Relaxed structures: Cmme Pb2OClF(010) on P-4m2 AlInP2(001) [zincblende (100)]

1 cell of Pb2OClF(010) on 2 of AlInP2(001), with [001] along [110]; the film is strained by −1.2% and −1.4% in the plane and +1.3% along its normal. The learned potential PET-MAD placed the film on the substrate, for up to three pairs of terminations. DFT then relaxed up to 6 Å on each side of the interface, with the rest of the substrate held and the rest of the film rigid, and the same atoms of each slab alone.

The interface (8 Al, 6 Cl, 6 F, 8 In, 6 O, 16 P and 12 Pb atoms), relaxed in r2SCAN+rVV10:
62
Lattice="3.9996 3.9996 0 -3.9996 3.9996 0 0 0 53.76" pbc="T T F"
In -0.004 0.006 6.508
P -0.002 2.36 6.81
P -0.002 5.654 6.809
Al 1.999 2.001 8.17
Al 1.997 5.999 8.168
P -2.015 4.001 9.488
P 2.019 3.999 9.489
In 0 0 11.033
In 0 4 11.033
P 0 2 12.583
P 0 5.999 12.583
Al -2 2 13.877
Al 2 2 13.877
P -2 4 15.171
P 2 4 15.171
In 0 0 16.721
In 0 4 16.721
P 0 2 18.271
P 0 5.999 18.271
Al -2 2 19.565
Al 2 2 19.565
P -2 4 20.859
P 2 4 20.859
In 0 3.996 22.397
In -0.001 7.997 22.425
P -0.002 2.02 23.957
P -0.005 5.974 23.96
Al -2.001 5.981 25.275
Al 1.993 5.982 25.27
P -2.352 3.99 26.631
P 2.35 3.998 26.622
In 0 3.872 27.027
Cl 0.022 2.264 29.175
Pb -2.057 4.213 30.473
Pb 2.161 4.425 30.453
O 0.015 0.259 31.776
O -2.01 2.288 31.789
F 2.046 2.272 31.79
F -0.001 4.314 31.803
Pb -0.097 2.176 33.087
Pb 0.134 6.401 33.134
Cl -2.059 4.208 34.935
Cl 2.129 4.398 34.934
Pb -0.079 2.194 36.767
Pb 0.151 6.408 36.765
O 0.035 0.303 38.087
O -1.965 2.304 38.095
F 2.035 2.301 38.089
F 0.038 4.303 38.092
Pb -2.08 4.193 39.416
Pb 2.149 4.408 39.414
Cl -0.059 2.208 41.25
Cl 0.129 6.397 41.248
Pb -2.068 4.204 43.088
Pb 2.158 4.432 43.129
O 0.069 0.319 44.438
O -1.955 2.346 44.441
F 2.081 2.297 44.413
F 0.023 4.348 44.413
Pb 0.11 6.382 45.74
Pb -0.122 2.151 45.794
Cl 2.153 4.43 47.231

The strained slab of Cmme Pb2OClF(010) alone (6 Cl, 6 F, 6 O and 12 Pb atoms), relaxed in r2SCAN+rVV10:
30
Lattice="3.9996 3.9996 0 -3.9996 3.9996 0 0 0 32" pbc="T T F"
Cl -0.1 2.165 6.901
Pb 2.186 4.449 8.325
Pb -2.048 4.214 8.368
O 0.014 0.249 9.67
F 2.04 2.237 9.695
O -2.016 2.277 9.67
F -0.027 4.305 9.695
Pb -0.096 2.168 10.975
Pb 0.126 6.39 11.024
Cl -2.063 4.197 12.842
Cl 2.125 4.387 12.841
Pb -0.083 2.184 14.673
Pb 0.147 6.398 14.671
O 0.031 0.292 15.993
O -1.969 2.293 16.001
F 2.031 2.29 15.996
F 0.034 4.292 15.998
Pb -2.084 4.182 17.322
Pb 2.145 4.397 17.321
Cl -0.063 2.198 19.156
Cl 0.125 6.387 19.155
Pb -2.072 4.193 20.995
Pb 2.154 4.422 21.036
O 0.065 0.308 22.345
O -1.959 2.336 22.348
F 2.077 2.286 22.32
F 0.019 4.337 22.319
Pb 0.106 6.372 23.647
Pb -0.126 2.141 23.701
Cl 2.15 4.42 25.138
